Relaxed structures: P-6m2 NbN(10-11) on Im-3m W(111)

6 cells of NbN(10-11) on 4 of W(111), with [10-1-2] along [1-21]; the film is strained by +1.0% and +0.7% in the plane and −0.3% along its normal. The learned potential PET-MAD placed the film on the substrate, for up to three pairs of terminations. DFT then relaxed up to 6 Å on each side of the interface, with the rest of the substrate held and the rest of the film rigid, and the same atoms of each slab alone.

The strained slab of P-6m2 NbN(10-11) alone (42 N and 42 Nb atoms), relaxed in r2SCAN+rVV10:
84
Lattice="0 7.7376 0 -8.9346 0 0 0 0 25.6" pbc="T T F"
Nb -8.2 1.889 6.986
Nb -5.222 1.889 6.986
Nb -2.244 1.889 6.986
Nb -6.711 5.758 6.986
Nb -3.733 5.758 6.986
Nb -0.755 5.758 6.986
N -6.712 0.171 7.321
N -3.733 0.17 7.321
N -0.755 0.17 7.321
N -8.201 4.039 7.321
N -5.222 4.039 7.321
N -2.244 4.039 7.321
Nb -6.711 3.574 8.842
Nb -3.733 3.574 8.842
Nb -0.755 3.574 8.842
Nb -8.2 7.442 8.842
Nb -5.222 7.442 8.842
Nb -2.244 7.442 8.842
N -8.201 1.912 9.142
N -5.222 1.912 9.142
N -2.244 1.912 9.142
N -6.712 5.781 9.142
N -3.733 5.78 9.142
N -0.755 5.78 9.142
Nb -6.712 1.42 10.75
Nb -3.733 1.42 10.75
Nb -0.755 1.42 10.75
Nb -8.201 5.289 10.75
Nb -5.222 5.289 10.75
Nb -2.244 5.289 10.75
N -6.712 3.636 11.065
N -3.733 3.636 11.065
N -0.755 3.636 11.065
N -8.201 7.504 11.065
N -5.222 7.504 11.065
N -2.244 7.504 11.065
Nb -8.201 3.124 12.645
Nb -5.222 3.124 12.645
Nb -2.244 3.124 12.645
Nb -6.712 6.993 12.645
Nb -3.733 6.993 12.645
Nb -0.755 6.993 12.645
N -6.712 1.475 12.963
N -3.733 1.475 12.963
N -0.755 1.475 12.963
N -8.201 5.344 12.963
N -5.222 5.344 12.963
N -2.244 5.344 12.963
Nb -8.2 0.961 14.545
Nb -5.221 0.961 14.545
Nb -2.243 0.961 14.545
Nb -6.71 4.83 14.545
Nb -3.732 4.83 14.545
Nb -0.754 4.83 14.545
N -8.2 3.187 14.859
N -5.222 3.187 14.859
N -2.244 3.187 14.859
N -6.711 7.056 14.859
N -3.733 7.056 14.859
N -0.755 7.056 14.859
Nb -6.71 2.683 16.467
Nb -3.731 2.683 16.467
Nb -0.753 2.683 16.467
Nb -8.199 6.551 16.467
Nb -5.22 6.551 16.467
Nb -2.242 6.551 16.467
N -8.199 1.021 16.765
N -5.221 1.021 16.765
N -2.243 1.021 16.765
N -6.71 4.889 16.765
N -3.732 4.889 16.765
N -0.754 4.889 16.765
Nb -6.704 0.446 18.333
Nb -3.726 0.446 18.333
Nb -0.748 0.446 18.333
Nb -8.194 4.314 18.333
Nb -5.215 4.314 18.333
Nb -2.237 4.314 18.333
N -6.711 2.851 18.582
N -3.733 2.851 18.582
N -0.754 2.851 18.582
N -8.2 6.72 18.582
N -5.222 6.72 18.582
N -2.244 6.72 18.582
